Relaxed point defects in Bi2O2S (Pnnm)

Each is one defect in a periodic cell, named by the atoms that it adds and removes. Nearby atoms may have rearranged, and its site needn't be the most stable one. Unless it was free, the lattice is the bulk crystal's, which may come from another functional.

One interstitial S atom (Bi32O32S17), loosely relaxed in r2SCAN:
81
Lattice="-7.8404 0 7.6979 -7.8404 0 -7.6979 0 -11.9647 0" pbc="T T T"
O -7.535 -8.981 -5.791
S -9.793 -5.955 -5.77
O -8.102 -2.968 -5.785
Bi -9.453 -10.127 -5.696
Bi -6.187 -1.812 -5.661
S -7.84 -0.01 -3.919
O -9.496 -8.865 -3.808
O -5.563 -8.906 -3.845
Bi -7.395 -7.675 -3.834
Bi -11.342 -7.636 -3.827
Bi -8.241 -4.283 -3.836
Bi -4.293 -4.309 -3.826
O -6.138 -3.085 -3.797
O -10.068 -3.039 -3.83
S -11.749 -0.002 -3.847
Bi -13.267 -10.192 -1.968
Bi -9.388 -10.203 -1.908
Bi -5.485 -10.196 -1.941
O -7.518 -8.969 -1.927
O -11.413 -8.92 -1.924
O -3.637 -8.93 -1.941
S -13.678 -5.984 -1.932
S -5.873 -5.997 -1.933
S -9.747 -5.949 -1.932
O -11.997 -3.01 -1.94
O -8.113 -2.972 -1.922
O -4.219 -3.022 -1.921
Bi -10.145 -1.748 -1.922
Bi -6.241 -1.743 -1.894
Bi -2.365 -1.75 -1.946
S -7.806 -11.93 -0.001
S -14.632 -11.844 -0.003
S -11.569 -11.82 0.001
O -13.371 -8.89 -0.006
O -9.478 -8.932 -0.01
O -5.566 -8.948 -0.009
O -1.678 -8.909 -0.006
Bi -15.254 -7.715 -0.001
Bi -11.352 -7.679 -0.004
Bi -7.404 -7.682 0.001
Bi -3.5 -7.668 -0.002
Bi -12.144 -4.275 -0.002
Bi -8.227 -4.253 -0.003
Bi -4.274 -4.257 -0.001
Bi -0.37 -4.223 -0.004
O -13.958 -3.031 0.003
O -10.065 -2.993 0.004
O -6.147 -3.003 0.005
O -2.257 -3.049 0.003
S -4.041 -0.094 -0.004
S -0.974 -0.104 0
Bi -13.256 -10.19 1.939
Bi -9.384 -10.203 1.879
Bi -5.486 -10.196 1.911
O -7.518 -8.969 1.918
O -11.407 -8.919 1.914
O -3.638 -8.931 1.935
S -13.674 -5.983 1.925
S -9.748 -5.95 1.924
S -5.874 -6 1.929
O -11.998 -3.012 1.937
O -8.113 -2.972 1.921
O -4.214 -3.02 1.922
Bi -10.148 -1.748 1.94
Bi -6.237 -1.744 1.913
Bi -2.353 -1.746 1.965
O -9.494 -8.866 3.799
O -5.565 -8.906 3.829
Bi -7.391 -7.669 3.834
Bi -11.337 -7.639 3.827
Bi -8.237 -4.277 3.83
Bi -4.29 -4.308 3.819
O -6.137 -3.083 3.799
O -10.068 -3.037 3.838
S -11.75 -0.009 3.842
S -7.83 0 3.914
Bi -9.448 -10.13 5.67
Bi -6.183 -1.819 5.683
O -7.535 -8.981 5.786
S -9.801 -5.954 5.767
O -8.101 -2.966 5.782

One interstitial S atom (Bi32O32S17, charge +2), loosely relaxed in r2SCAN:
81
Lattice="-7.8404 0 7.6979 -7.8404 0 -7.6979 0 -11.9647 0" pbc="T T T"
O -7.505 -8.923 -5.755
O -8.174 -3.039 -5.752
Bi -9.415 -10.086 -5.681
S -9.805 -5.974 -5.728
S -5.885 -5.984 -5.731
Bi -6.259 -1.867 -5.663
S -3.942 -0.015 -3.852
O -9.465 -8.881 -3.785
O -5.568 -8.876 -3.768
Bi -11.272 -7.604 -3.79
Bi -7.401 -7.617 -3.81
Bi -4.401 -4.356 -3.808
Bi -8.281 -4.342 -3.823
O -10.117 -3.091 -3.762
O -6.215 -3.089 -3.78
S -7.851 -0.008 -3.835
Bi -13.292 -10.123 -2.043
Bi -5.451 -10.136 -1.965
O -12.1 -3.057 -1.951
Bi -10.231 -1.827 -1.953
Bi -2.381 -1.85 -2.035
Bi -9.341 -10.239 -1.945
O -7.495 -9.011 -1.911
O -11.415 -8.929 -1.927
O -3.579 -8.912 -1.949
S -9.73 -6.012 -1.92
S -5.927 -5.981 -1.918
O -8.187 -2.951 -1.916
O -4.266 -3.038 -1.931
Bi -6.337 -1.731 -1.933
S -7.838 -11.959 -0.003
S -3.432 -11.88 -0.002
S -14.366 -11.785 0.001
O -9.481 -8.976 -0.004
O -13.365 -8.88 -0.005
O -5.522 -8.913 -0.003
O -1.628 -8.907 -0.007
Bi -15.22 -7.682 -0.003
Bi -11.33 -7.713 0
Bi -7.424 -7.704 -0.003
Bi -3.453 -7.652 -0.002
Bi -12.221 -4.304 -0.003
Bi -8.253 -4.251 -0.004
Bi -0.456 -4.278 -0.003
Bi -4.346 -4.244 -0.007
O -14.05 -3.057 0.003
O -2.312 -3.081 0.001
O -10.156 -3.047 0.001
O -6.199 -2.986 0.001
S -1.313 -0.18 -0.002
S -12.243 -0.082 0
Bi -9.34 -10.233 1.923
Bi -5.449 -10.135 1.945
O -7.491 -9.014 1.913
O -11.412 -8.925 1.926
O -3.578 -8.909 1.946
S -9.749 -5.99 1.915
S -5.948 -5.959 1.914
O -12.099 -3.053 1.945
O -8.184 -2.956 1.907
O -4.264 -3.036 1.922
Bi -6.336 -1.723 1.95
Bi -13.294 -10.113 2.025
Bi -10.226 -1.822 1.969
Bi -2.383 -1.84 2.044
O -9.464 -8.877 3.776
O -5.563 -8.877 3.758
Bi -11.272 -7.602 3.803
Bi -7.396 -7.621 3.82
Bi -4.401 -4.357 3.786
Bi -8.277 -4.344 3.807
O -10.113 -3.092 3.763
O -6.214 -3.088 3.78
S -7.866 -0.027 3.83
S -3.94 -0.02 3.847
Bi -9.417 -10.093 5.663
O -7.504 -8.929 5.748
S -9.79 -5.988 5.727
S -5.872 -5.996 5.725
Bi -6.259 -1.874 5.672
O -8.172 -3.043 5.751

One interstitial S atom (Bi32O32S17, charge +4), loosely relaxed in r2SCAN:
81
Lattice="-7.8404 0 7.6979 -7.8404 0 -7.6979 0 -11.9647 0" pbc="T T T"
S -7.853 -0.047 -7.655
Bi -9.449 -10.198 -5.83
O -7.59 -8.982 -5.816
S -6.065 -5.53 -5.78
O -8.2 -2.849 -5.758
Bi -6.597 -1.372 -5.605
O -9.527 -9.001 -3.862
O -5.578 -8.911 -3.861
Bi -8.212 -4.142 -3.863
O -10.104 -2.951 -3.884
S -3.894 -11.829 -3.776
Bi -7.552 -7.782 -3.758
Bi -11.425 -7.739 -3.813
O -6.183 -2.91 -3.766
S -7.94 -0.027 -3.816
Bi -4.358 -4.235 -3.591
S -9.438 -6.276 -2.187
Bi -5.403 -10.244 -1.97
S -13.497 -6.066 -1.973
S -5.84 -5.924 -1.964
O -11.97 -3.092 -1.989
Bi -10.24 -1.702 -1.993
Bi -2.323 -1.656 -2.017
Bi -13.306 -10.324 -1.929
Bi -9.478 -10.252 -1.904
O -11.465 -9.042 -1.936
O -7.605 -9.008 -1.928
O -3.626 -8.939 -1.911
S -2.03 -5.844 -1.937
O -8.138 -2.941 -1.917
O -4.222 -2.877 -1.883
Bi -6.301 -1.676 -1.9
Bi -11.267 -4.827 -0.864
S -11.703 -11.803 0.022
S -3.929 -11.832 -0.005
O -9.516 -9.038 0.024
O -13.421 -8.938 0.044
O -5.618 -8.924 0.007
O -1.7 -8.891 -0.016
Bi -11.408 -7.877 0.038
Bi -15.35 -7.788 -0.044
Bi -7.496 -7.739 0.032
Bi -3.612 -7.658 0.043
Bi -0.67 -4.324 -0.01
Bi -8.001 -4.219 0.01
Bi -4.292 -4.211 0.015
O -10.026 -3.043 -0.033
O -6.164 -2.948 0.003
O -2.313 -2.926 -0.004
O -14.044 -3.12 0.231
S -8.061 -0.134 0.183
S -13.014 -3.987 0.9
Bi -10.029 -1.719 1.73
S -5.952 -5.902 1.849
S -2.072 -5.855 1.82
Bi -13.322 -10.209 1.948
Bi -9.448 -10.245 1.939
Bi -5.466 -10.222 1.86
O -7.581 -8.988 1.942
O -3.645 -8.962 1.908
S -9.836 -5.981 1.895
O -12.278 -3.107 1.88
O -8.114 -2.944 1.886
O -4.235 -2.899 1.873
Bi -2.372 -1.666 1.91
O -11.473 -8.974 1.959
Bi -6.273 -1.634 1.953
Bi -4.369 -4.249 3.637
O -5.587 -8.983 3.847
Bi -7.425 -7.745 3.847
Bi -8.368 -4.274 3.803
O -10.142 -2.959 3.798
O -6.182 -2.995 3.796
O -9.509 -8.912 3.896
Bi -11.352 -7.68 3.888
S -4.022 -0.013 3.909
S -7.833 -0.147 3.978
Bi -6.377 -1.744 5.633
Bi -9.487 -10.181 5.778
O -7.573 -8.987 5.798
O -8.162 -2.993 5.76

One interstitial S atom (Bi32O32S17, charge +6), relaxed in r2SCAN:
81
Lattice="-7.8404 0 7.6979 -7.8404 0 -7.6979 0 -11.9647 0" pbc="T T T"
Bi -9.503 -10.197 -5.788
O -7.592 -8.992 -5.804
O -8.126 -3.004 -5.729
Bi -6.334 -1.718 -5.587
S -7.865 -0.168 -3.973
O -5.618 -8.978 -3.875
O -9.525 -8.891 -3.9
Bi -7.472 -7.797 -3.851
Bi -11.444 -7.733 -3.907
S -4.09 -0.076 -3.928
Bi -8.274 -4.186 -3.825
O -6.175 -3.035 -3.806
O -10.11 -2.941 -3.786
Bi -4.295 -4.254 -3.64
O -11.488 -8.983 -1.979
O -7.617 -8.961 -1.966
Bi -13.293 -10.259 -1.946
Bi -9.472 -10.251 -1.946
Bi -5.487 -10.242 -1.884
O -3.674 -8.972 -1.93
S -5.998 -5.881 -1.873
O -12.257 -3.077 -1.886
O -8.094 -2.949 -1.879
O -4.214 -2.911 -1.888
Bi -2.353 -1.678 -1.881
Bi -6.245 -1.639 -1.919
S -2.093 -5.871 -1.822
Bi -9.989 -1.718 -1.714
S -10.113 -5.82 -1.565
S -13.011 -3.949 -0.936
O -13.998 -3.12 -0.196
S -8.042 -0.138 -0.198
S -11.681 -11.741 -0.055
O -13.47 -8.983 -0.062
Bi -3.597 -7.65 -0.051
S -3.952 -11.803 -0.016
O -9.51 -9.044 -0.025
O -5.642 -8.942 -0.022
O -1.713 -8.906 0
Bi -11.446 -7.925 -0.006
Bi -15.371 -7.815 0.023
Bi -7.484 -7.765 -0.02
Bi -0.677 -4.349 0.018
Bi -7.911 -4.238 0.004
Bi -4.271 -4.209 -0.018
O -6.125 -2.919 0.01
O -2.292 -2.928 0.012
O -10.007 -3.052 0.088
Bi -11.256 -4.761 0.732
S -13.314 -6.077 1.781
Bi -13.326 -10.357 1.903
Bi -9.485 -10.268 1.875
Bi -5.419 -10.275 1.917
O -7.63 -8.997 1.926
O -3.655 -8.941 1.923
S -5.897 -5.887 1.949
S -2.077 -5.821 1.937
O -8.102 -2.929 1.931
O -4.196 -2.87 1.885
Bi -6.253 -1.672 1.929
O -11.479 -9.092 1.967
O -11.914 -3.118 1.983
Bi -10.184 -1.702 2.049
Bi -2.299 -1.643 2.047
S -9.592 -6.05 2.092
Bi -4.308 -4.246 3.563
S -3.866 -11.811 3.759
O -9.549 -8.978 3.829
O -5.611 -8.89 3.846
Bi -11.478 -7.791 3.833
Bi -7.564 -7.83 3.779
O -6.152 -2.907 3.787
S -7.98 -0.041 3.815
Bi -8.138 -4.116 3.865
O -10.072 -2.962 3.901
Bi -6.616 -1.35 5.62
Bi -9.462 -10.212 5.799
O -7.609 -8.97 5.772
S -6.036 -5.509 5.822
O -8.178 -2.858 5.767
S -7.898 -0.034 7.638

One interstitial S atom (Bi32O32S17, charge +1, atomic moments summing to 0.7 μB), loosely relaxed in r2SCAN:
81
Lattice="-7.8404 0 7.6979 -7.8404 0 -7.6979 0 -11.9647 0" pbc="T T T"
O -7.533 -8.996 -5.792
S -9.793 -5.953 -5.774
O -8.104 -2.953 -5.785
Bi -9.455 -10.114 -5.683
Bi -6.18 -1.82 -5.648
O -5.558 -8.914 -3.855
S -7.841 -0.004 -3.932
O -9.497 -8.873 -3.822
Bi -7.39 -7.672 -3.834
Bi -11.341 -7.632 -3.829
Bi -8.245 -4.284 -3.836
Bi -4.294 -4.317 -3.83
O -6.138 -3.084 -3.802
O -10.072 -3.033 -3.835
S -11.75 -0.001 -3.847
Bi -13.261 -10.184 -1.975
Bi -2.375 -1.763 -1.953
Bi -9.38 -10.207 -1.905
Bi -5.482 -10.196 -1.932
O -7.518 -8.969 -1.929
O -11.415 -8.928 -1.929
O -3.633 -8.932 -1.946
S -13.678 -5.988 -1.926
S -9.751 -5.955 -1.937
S -5.872 -5.998 -1.936
O -12.007 -3.001 -1.944
O -8.116 -2.974 -1.923
O -4.218 -3.012 -1.926
Bi -10.147 -1.748 -1.915
Bi -6.248 -1.743 -1.886
S -14.649 -11.858 0.005
S -7.808 -11.939 -0.001
S -11.577 -11.834 0.003
O -13.369 -8.903 -0.007
O -9.479 -8.937 -0.009
O -5.563 -8.947 -0.008
O -1.679 -8.923 -0.008
Bi -15.255 -7.719 -0.005
Bi -11.349 -7.678 -0.006
Bi -7.401 -7.68 0
Bi -3.489 -7.664 -0.005
Bi -12.15 -4.275 0.001
Bi -8.231 -4.258 -0.003
Bi -4.274 -4.259 0.001
Bi -0.373 -4.222 -0.001
O -13.959 -3.017 0.005
O -10.068 -2.995 0.003
O -6.148 -3.002 0.003
O -2.258 -3.034 0.003
S -4.038 -0.087 -0.007
S -0.957 -0.087 -0.009
Bi -13.249 -10.179 1.946
Bi -9.377 -10.203 1.875
Bi -5.484 -10.197 1.906
O -7.515 -8.969 1.919
O -11.41 -8.928 1.921
O -3.628 -8.94 1.939
S -13.676 -5.985 1.92
S -9.753 -5.951 1.931
S -5.873 -5.994 1.932
O -12.003 -3.01 1.942
O -8.113 -2.974 1.924
O -4.214 -3.013 1.925
Bi -10.151 -1.749 1.933
Bi -6.247 -1.741 1.907
Bi -2.362 -1.756 1.976
O -9.494 -8.864 3.801
O -5.561 -8.913 3.834
Bi -7.389 -7.665 3.833
Bi -11.333 -7.627 3.83
Bi -8.244 -4.277 3.831
Bi -4.288 -4.311 3.824
O -6.136 -3.074 3.815
O -10.073 -3.031 3.848
S -11.748 -0.001 3.843
S -7.817 0 3.928
Bi -9.454 -10.119 5.653
Bi -6.177 -1.83 5.672
O -7.53 -8.994 5.784
S -9.797 -5.955 5.772
O -8.101 -2.95 5.784

One interstitial S atom (Bi32O32S17, charge +3, atomic moments summing to 0.7 μB), loosely relaxed in r2SCAN:
81
Lattice="-7.8404 0 7.6979 -7.8404 0 -7.6979 0 -11.9647 0" pbc="T T T"
O -7.504 -8.931 -5.755
O -8.18 -3.026 -5.752
Bi -9.421 -10.07 -5.671
S -9.795 -5.978 -5.734
S -5.89 -5.982 -5.737
Bi -6.254 -1.881 -5.654
S -3.949 -0.015 -3.866
O -9.466 -8.876 -3.784
O -5.57 -8.874 -3.769
Bi -11.274 -7.602 -3.79
Bi -7.403 -7.611 -3.806
Bi -4.402 -4.361 -3.814
Bi -8.278 -4.346 -3.821
O -10.116 -3.094 -3.766
O -6.213 -3.091 -3.781
S -7.851 -0.004 -3.838
Bi -13.302 -10.098 -2.043
Bi -5.463 -10.122 -1.954
O -12.102 -3.058 -1.955
Bi -2.367 -1.875 -2.031
Bi -9.335 -10.238 -1.941
O -7.495 -9.005 -1.909
O -11.423 -8.933 -1.925
O -3.581 -8.91 -1.949
S -9.722 -6.021 -1.921
S -5.93 -5.974 -1.92
O -8.186 -2.958 -1.917
O -4.256 -3.033 -1.936
Bi -10.221 -1.84 -1.946
Bi -6.343 -1.73 -1.931
S -7.839 -11.961 -0.002
S -3.418 -11.861 -0.003
S -14.345 -11.808 -0.004
O -9.482 -8.977 -0.001
O -13.372 -8.892 -0.005
O -5.526 -8.906 -0.002
O -1.628 -8.91 -0.009
Bi -15.226 -7.677 -0.005
Bi -11.324 -7.714 0.004
Bi -7.429 -7.694 0.003
Bi -3.449 -7.649 0
Bi -12.23 -4.31 -0.001
Bi -8.245 -4.263 -0.004
Bi -0.447 -4.281 0.002
Bi -4.355 -4.246 -0.007
O -10.153 -3.059 -0.002
O -2.305 -3.073 -0.001
O -14.05 -3.048 0.004
O -6.198 -2.985 -0.003
S -1.31 -0.159 0
S -12.242 -0.102 0
Bi -9.335 -10.232 1.923
Bi -5.457 -10.118 1.938
O -7.492 -9.011 1.915
O -11.423 -8.933 1.931
S -9.746 -5.998 1.918
S -5.954 -5.95 1.916
O -12.099 -3.053 1.946
O -8.184 -2.961 1.905
O -4.256 -3.032 1.921
Bi -6.343 -1.724 1.943
Bi -13.308 -10.082 2.027
O -3.578 -8.908 1.951
Bi -2.373 -1.863 2.039
Bi -10.214 -1.836 1.954
O -9.466 -8.874 3.778
O -5.565 -8.874 3.763
Bi -11.274 -7.6 3.807
Bi -7.398 -7.617 3.815
Bi -8.274 -4.351 3.798
Bi -4.401 -4.36 3.783
O -10.112 -3.094 3.766
O -6.213 -3.09 3.781
S -7.863 -0.031 3.831
S -3.951 -0.021 3.859
Bi -9.423 -10.081 5.656
O -7.501 -8.937 5.748
S -9.786 -5.988 5.733
S -5.883 -5.99 5.73
Bi -6.255 -1.888 5.661
O -8.177 -3.034 5.75

One interstitial S atom (Bi32O32S17, charge +5, atomic moments summing to 0.7 μB), relaxed in r2SCAN:
81
Lattice="-7.8404 0 7.6979 -7.8404 0 -7.6979 0 -11.9647 0" pbc="T T T"
Bi -9.5 -10.186 -5.791
O -7.589 -8.985 -5.804
O -8.136 -3 -5.735
Bi -6.334 -1.733 -5.594
S -7.858 -0.153 -3.974
O -5.61 -8.976 -3.87
O -9.52 -8.896 -3.906
Bi -7.451 -7.769 -3.853
Bi -11.411 -7.711 -3.898
S -4.079 -0.052 -3.935
Bi -8.307 -4.218 -3.818
O -6.184 -3.017 -3.792
O -10.121 -2.946 -3.789
Bi -4.332 -4.248 -3.635
Bi -13.308 -10.235 -1.956
Bi -9.457 -10.248 -1.958
O -11.482 -8.978 -1.972
O -7.603 -8.968 -1.957
Bi -5.48 -10.23 -1.888
O -3.668 -8.963 -1.926
S -5.985 -5.881 -1.859
O -12.261 -3.096 -1.888
O -8.105 -2.941 -1.882
O -4.223 -2.901 -1.882
Bi -2.36 -1.674 -1.884
Bi -6.26 -1.631 -1.919
S -2.099 -5.859 -1.821
S -9.957 -5.897 -1.716
Bi -10.017 -1.718 -1.704
S -13.009 -3.971 -0.922
O -14.014 -3.117 -0.216
S -8.056 -0.135 -0.193
O -13.448 -8.957 -0.063
S -11.689 -11.763 -0.044
S -3.947 -11.816 -0.014
O -9.521 -9.042 -0.03
O -5.634 -8.936 -0.019
O -1.709 -8.896 0.002
Bi -11.423 -7.896 -0.031
Bi -15.355 -7.793 0.035
Bi -7.492 -7.754 -0.024
Bi -3.605 -7.655 -0.048
Bi -0.666 -4.336 0.017
Bi -7.955 -4.231 -0.02
Bi -4.282 -4.205 -0.016
O -6.142 -2.928 0.006
O -2.294 -2.924 0.012
O -10.017 -3.053 0.072
Bi -11.258 -4.802 0.803
Bi -13.319 -10.338 1.903
Bi -9.488 -10.264 1.878
Bi -5.415 -10.26 1.927
O -11.476 -9.065 1.946
O -7.618 -9.012 1.925
O -3.644 -8.939 1.917
S -13.444 -6.071 1.894
S -5.867 -5.908 1.949
S -2.06 -5.824 1.94
O -8.119 -2.937 1.928
O -4.203 -2.869 1.885
Bi -6.271 -1.677 1.925
O -11.951 -3.097 1.993
Bi -10.207 -1.704 2.034
Bi -2.302 -1.646 2.048
S -9.498 -6.189 2.135
Bi -4.325 -4.244 3.571
S -3.865 -11.814 3.769
O -9.544 -8.985 3.837
O -5.597 -8.899 3.845
Bi -11.459 -7.769 3.82
Bi -7.563 -7.813 3.766
O -6.161 -2.911 3.779
S -7.964 -0.032 3.815
Bi -8.162 -4.129 3.863
O -10.085 -2.965 3.894
Bi -6.606 -1.36 5.622
Bi -9.453 -10.203 5.807
O -7.6 -8.97 5.783
S -6.048 -5.531 5.798
O -8.187 -2.851 5.761
S -7.893 -0.031 7.633
